Relaxed structures: Pm-3m KMgF3(100) on Fm-3m BaO(100)

1 cell of KMgF3(100) on 1 of BaO(100), with [001] along [011]; the film is strained by −1.2% and −1.2% in the plane and +0.9% along its normal. The learned potential PET-MAD placed the film on the substrate, for up to three pairs of terminations. DFT then relaxed up to 6 Å on each side of the interface, with the rest of the substrate held and the rest of the film rigid, and the same atoms of each slab alone.

The interface (7 Ba, 15 F, 5 K, 5 Mg and 7 O atoms), relaxed in r2SCAN+rVV10:
39
Lattice="3.9007 0 0 0 3.9007 0 0 0 50.4" pbc="T T F"
Ba 3.9 3.9 6.931
O 1.946 1.942 7.07
O 3.893 0.004 9.603
Ba 1.953 1.954 9.661
Ba 0 0 12.441
O 1.95 1.95 12.441
O 0 0 15.2
Ba 1.95 1.95 15.2
Ba 0 0 17.958
O 1.95 1.95 17.958
Ba 1.956 1.948 20.717
O 0.004 3.896 20.739
O 1.956 1.946 23.39
Ba 0.007 3.897 23.452
Mg 1.957 1.946 25.449
F 0.006 1.946 25.553
F 1.957 3.896 25.553
F 1.957 1.946 27.498
K 0.008 3.895 27.543
F 0.007 1.945 29.507
Mg 1.957 1.945 29.499
F 1.957 3.896 29.507
F 1.957 1.946 31.501
K 0.007 3.896 31.501
F 0.007 1.946 33.494
Mg 1.957 1.946 33.494
F 1.957 3.896 33.494
F 1.957 1.946 35.488
K 0.007 3.896 35.488
F 0.007 1.946 37.481
Mg 1.957 1.946 37.481
F 1.957 3.896 37.481
F 1.955 1.946 39.48
K 0.004 3.893 39.472
F 0.004 1.946 41.472
Mg 1.954 1.946 41.486
F 1.956 3.896 41.472
K 0.006 3.895 43.418
F 1.954 1.946 43.48

The strained slab of Pm-3m KMgF3(100) alone (15 F, 5 K and 5 Mg atoms), relaxed in r2SCAN+rVV10:
25
Lattice="3.9007 0 0 0 3.9007 0 0 0 32" pbc="T T F"
F 0.004 1.946 6.985
F 1.952 3.899 6.983
Mg 1.954 1.949 7.1
K 0.003 0.001 8.995
F 1.954 1.948 9.051
F 0.005 1.947 11.034
Mg 1.955 1.949 11.044
F 1.954 3.898 11.037
F 1.957 1.946 13.037
K 0.007 3.897 13.037
F 0.007 1.946 15.031
Mg 1.957 1.946 15.031
F 1.957 3.897 15.031
F 1.957 1.946 17.025
K 0.007 3.897 17.025
F 0.007 1.946 19.018
Mg 1.957 1.946 19.018
F 1.957 3.897 19.018
F 1.956 1.946 21.017
K 0.004 3.893 21.008
F 0.005 1.946 23.009
Mg 1.955 1.946 23.022
F 1.956 3.896 23.009
F 1.954 1.946 25.017
K 0.006 3.895 24.955

The interface (7 Ba, 15 F, 5 K, 5 Mg and 7 O atoms), relaxed in r2SCAN+rVV10:
39
Lattice="3.9007 0 0 0 3.9007 0 0 0 50.4" pbc="T T F"
Ba 3.9 3.9 6.548
O 1.946 1.942 6.687
O 3.893 0.004 9.22
Ba 1.953 1.954 9.278
Ba 0 0 12.058
O 1.95 1.95 12.058
O 0 0 14.816
Ba 1.95 1.95 14.816
Ba 0 0 17.575
O 1.95 1.95 17.575
Ba 1.951 1.946 20.341
O 3.9 3.9 20.371
O 1.949 1.961 23.033
Ba 0.001 3.893 23.079
F 3.897 3.898 25.815
K 1.947 1.947 25.857
F 3.896 1.947 27.824
F 1.946 3.897 27.824
Mg 3.897 3.897 27.814
K 1.947 1.945 29.823
F 3.898 3.897 29.819
F 3.899 1.946 31.819
F 1.948 3.896 31.819
Mg 3.899 3.896 31.819
K 1.948 1.946 33.812
F 3.899 3.896 33.812
F 3.899 1.946 35.806
F 1.948 3.896 35.806
Mg 3.899 3.896 35.806
K 1.948 1.946 37.799
F 3.899 3.896 37.799
F 3.896 1.947 39.8
F 1.948 3.897 39.802
Mg 3.899 3.898 39.792
K 1.947 1.946 41.842
F 3.897 3.896 41.786
Mg 3.895 3.896 43.736
F 3.893 1.946 43.854
F 1.944 3.896 43.851

The strained slab of Pm-3m KMgF3(100) alone (15 F, 5 K and 5 Mg atoms), relaxed in r2SCAN+rVV10:
25
Lattice="3.9007 0 0 0 3.9007 0 0 0 32" pbc="T T F"
K 1.95 1.943 7.043
F 3.9 3.894 6.982
F 3.9 1.943 8.992
Mg 0 3.894 8.972
F 1.95 3.893 8.992
K 1.951 1.943 10.99
F 0 3.894 10.981
F 0.001 1.944 12.982
Mg 0.001 3.894 12.982
F 1.952 3.894 12.982
K 1.952 1.944 14.975
F 0.001 3.894 14.975
F 0.001 1.944 16.969
Mg 0.001 3.894 16.969
F 1.952 3.894 16.969
K 1.952 1.944 18.963
F 0.001 3.894 18.963
F 3.899 1.945 20.963
Mg 0.002 3.896 20.955
F 1.952 3.895 20.965
F 3.9 3.894 22.95
K 1.95 1.944 23.005
Mg 3.898 3.894 24.899
F 3.897 1.944 25.017
F 1.948 3.894 25.014
